Relaxed structures: Fm-3m Pd(100) on Fd-3m C(100)

4 cells of Pd(100) on 5 of C(100), with [01-1] along [01-3]; the film is strained by +2.1% and +2.1% in the plane and −3.3% along its normal. The learned potential PET-MAD placed the film on the substrate, for up to three pairs of terminations. DFT then relaxed up to 6 Å on each side of the interface, with the rest of the substrate held and the rest of the film rigid, and the same atoms of each slab alone.

The interface (C80H10Pd24), relaxed in r2SCAN+rVV10:
114
Lattice="2.5165 5.0329 0 -5.0329 2.5165 0 0 0 40.32" pbc="T T F"
H -0.246 1.26 7.431
H -2.762 3.776 7.431
H -0.246 3.776 7.431
H -2.762 6.292 7.431
H -0.246 6.293 7.431
H -1.362 1.256 8.196
H -3.878 3.772 8.196
H -1.362 3.772 8.196
H 1.154 3.772 8.196
H -1.362 6.288 8.196
C -2.368 1.259 8.448
C 0.148 1.259 8.448
C -2.368 3.776 8.448
C 0.148 3.776 8.448
C -2.368 6.292 8.448
C -2.522 2.517 9.283
C -0.005 2.517 9.283
C -2.522 5.034 9.283
C -0.005 5.033 9.283
C 2.511 5.034 9.283
C -3.776 2.517 10.182
C -1.26 2.517 10.182
C 1.256 2.517 10.182
C -1.26 5.033 10.182
C 1.256 5.033 10.182
C -1.258 1.258 11.065
C -3.774 3.774 11.065
C -1.258 3.775 11.065
C 1.259 3.775 11.065
C -1.258 6.291 11.065
C -2.517 1.258 11.953
C 0 1.258 11.953
C -2.517 3.774 11.953
C 0 3.774 11.953
C -2.517 6.291 11.953
C 0 0 12.839
C -2.517 2.517 12.839
C 0 2.517 12.839
C -2.517 5.033 12.839
C 0 5.033 12.839
C -3.775 2.517 13.728
C -1.258 2.517 13.728
C 1.258 2.517 13.728
C -1.258 5.033 13.728
C 1.258 5.033 13.728
C -1.258 1.258 14.618
C -3.775 3.775 14.618
C -1.258 3.775 14.618
C 1.258 3.775 14.618
C -1.258 6.291 14.618
C -2.516 1.258 15.508
C 0 1.258 15.508
C -2.517 3.775 15.508
C 0 3.775 15.508
C -2.517 6.291 15.508
C 0 0 16.398
C -2.517 2.517 16.398
C 0 2.517 16.398
C -2.517 5.033 16.398
C 0 5.033 16.398
C -3.775 2.517 17.287
C -1.258 2.517 17.287
C 1.258 2.517 17.287
C -1.258 5.033 17.287
C 1.258 5.033 17.287
C -1.26 1.258 18.183
C -3.776 3.777 18.17
C -1.252 3.767 18.18
C 1.254 3.783 18.18
C -1.255 6.289 18.17
C -2.515 3.756 19.038
C -2.516 6.313 19.038
C -0.003 1.292 19.075
C 0.001 3.772 19.111
C 0.002 6.26 19.079
C 0.005 0.064 19.93
C -2.523 2.456 19.932
C -2.515 5.034 19.856
C 0.013 2.544 20.034
C -0.012 5.003 20.032
C -3.776 2.519 20.805
C -3.681 5.046 20.843
C -1.349 5.024 20.843
C -1.306 2.504 20.923
C 1.306 5.049 20.924
C -3.395 3.765 21.626
C -1.637 6.304 21.625
C -1.773 3.779 21.67
C 1.774 3.774 21.671
C -1.258 1.26 21.784
Pd 0.203 1.001 23.228
Pd -2.719 1.518 23.228
Pd 1.296 3.346 23.568
Pd -1.296 4.206 23.568
Pd -0.641 2.468 25.417
Pd -3.175 3.742 25.403
Pd 0.64 5.084 25.417
Pd -1.858 6.327 25.403
Pd 0.004 0.63 27.322
Pd -2.521 1.89 27.322
Pd 1.257 3.149 27.297
Pd -1.258 4.403 27.297
Pd -0.629 2.518 29.175
Pd -3.146 3.776 29.175
Pd 0.629 5.035 29.175
Pd -1.888 6.293 29.175
Pd 0.001 0.632 31.038
Pd -2.516 1.89 31.038
Pd 1.259 3.148 31.038
Pd -1.258 4.406 31.038
Pd -0.628 2.519 32.891
Pd -3.144 3.777 32.891
Pd 0.631 5.035 32.891
Pd -1.886 6.293 32.891

The strained slab of Fm-3m Pd(100) alone (Pd24), relaxed in r2SCAN+rVV10:
24
Lattice="2.5165 5.0329 0 -5.0329 2.5165 0 0 0 22.4" pbc="T T F"
Pd 0 0.632 6.551
Pd -2.517 1.891 6.551
Pd 1.26 3.15 6.551
Pd -1.26 4.407 6.551
Pd -0.63 2.519 8.404
Pd -3.148 3.778 8.405
Pd 0.626 5.037 8.404
Pd -1.889 6.295 8.405
Pd -0.004 0.63 10.268
Pd -2.519 1.889 10.268
Pd 1.254 3.147 10.269
Pd -1.261 4.405 10.269
Pd -0.633 2.517 12.133
Pd -3.149 3.775 12.133
Pd 0.625 5.033 12.133
Pd -1.891 6.292 12.133
Pd -0.003 0.63 13.996
Pd -2.519 1.889 13.996
Pd 1.255 3.147 13.996
Pd -1.261 4.405 13.996
Pd -0.631 2.518 15.849
Pd -3.148 3.776 15.849
Pd 0.627 5.034 15.849
Pd -1.889 6.292 15.849
